Relaxed surfaces of YNiZn (Pnma)

Miller indices refer to the conventional cell with roughly a = 6.8 Å, b = 4.1 Å, c = 7.7 Å. A slab's termination, or an adsorbate's site, needn't be the most stable one. Unless it was free, the lattice is the bulk crystal's, which may come from another functional.

A (112) slab (16 Ni, 16 Y and 16 Zn atoms), relaxed in r2SCAN:
48
Lattice="7.8255 0 0 -3.7806 10.4225 0 0 0 24.4263" pbc="T T F"
Zn 0.854 6.701 7.803
Ni 2.152 2.231 7.968
Y 4.231 4.054 7.984
Ni -0.788 4.907 7.967
Y 2.774 9.009 8.19
Zn -1.961 10.262 8.309
Zn 4.281 0.961 8.376
Y -0.592 2.207 8.61
Y -2.058 7.175 8.77
Ni 0.142 8.978 8.856
Zn 1.459 4.407 8.992
Ni 3.04 6.394 8.997
Ni -3.637 10.381 10.136
Ni 5.065 2.679 10.325
Zn -1.26 4.653 10.288
Y 2.311 1.853 10.539
Y 0.861 6.912 10.737
Zn 3.735 8.004 10.871
Zn -1.394 9.2 10.927
Y 1.458 10.356 11.119
Y 3.716 4.98 11.405
Ni 0.953 4.162 11.48
Ni -1.919 6.798 11.539
Zn -0.568 2.146 11.613
Zn 4.613 2.358 12.813
Ni 3.092 0.342 12.946
Ni 2.183 8.129 12.887
Y -3.452 9.947 13.021
Y -1.194 4.571 13.308
Zn 1.658 5.726 13.499
Zn 4.355 6.922 13.556
Y -0.596 8.015 13.69
Y 1.734 2.651 13.887
Ni 6.805 1.826 14.101
Zn 1.524 10.273 14.138
Ni 3.901 4.546 14.291
Zn 2.586 0.097 15.435
Ni -2.776 8.533 15.429
Ni 0.123 5.949 15.571
Y 2.322 7.752 15.656
Y 4.637 2.298 15.816
Zn -0.236 3.543 16.05
Zn 2.225 4.665 16.117
Y 5.316 5.918 16.237
Y 7.64 0.45 16.443
Ni 1.893 2.273 16.458
Ni 1.052 10.02 16.459
Zn -0.589 8.226 16.623

A (102) slab (16 Ni, 16 Y and 16 Zn atoms), relaxed in r2SCAN:
48
Lattice="3.9783 0 0 0 15.599 0 0 0 28.7521" pbc="T T F"
Zn 0.995 13.884 7.836
Y 2.984 0.627 7.97
Zn 2.984 7.164 8.647
Y 2.984 4.024 8.704
Ni 2.984 13.672 9.148
Ni 0.995 2.055 9.257
Ni 0.995 5.908 9.403
Ni 2.984 9.49 9.466
Y 0.995 11.539 9.752
Zn 0.995 8.317 10.179
Y 0.995 15.103 10.672
Zn 2.984 1.904 10.893
Zn 0.995 3.918 11.028
Y 2.984 6.244 11.42
Zn 2.984 13.011 11.676
Y 2.984 9.731 12.107
Ni 0.995 11.77 12.58
Ni 2.984 15.478 12.631
Ni 2.984 3.795 12.657
Ni 0.995 7.805 12.822
Y 0.995 1.884 13.25
Zn 0.995 14.22 13.538
Y 0.995 5.268 14.182
Zn 2.984 7.636 14.334
Zn 0.995 9.831 14.418
Y 2.984 12.199 14.57
Zn 2.984 3.247 15.214
Y 2.984 15.584 15.502
Ni 2.984 9.662 15.93
Ni 0.995 1.989 16.121
Ni 0.995 13.672 16.095
Ni 2.984 5.697 16.172
Y 0.995 7.736 16.645
Zn 0.995 4.456 17.076
Y 0.995 11.223 17.332
Zn 2.984 13.549 17.724
Zn 0.995 15.563 17.86
Y 2.984 2.364 18.08
Zn 2.984 9.15 18.573
Y 2.984 5.928 19
Ni 0.995 7.977 19.286
Ni 2.984 11.559 19.349
Ni 2.984 15.412 19.495
Ni 0.995 3.796 19.604
Y 0.995 13.443 20.048
Zn 0.995 10.303 20.105
Y 0.995 1.241 20.783
Zn 2.984 3.583 20.916
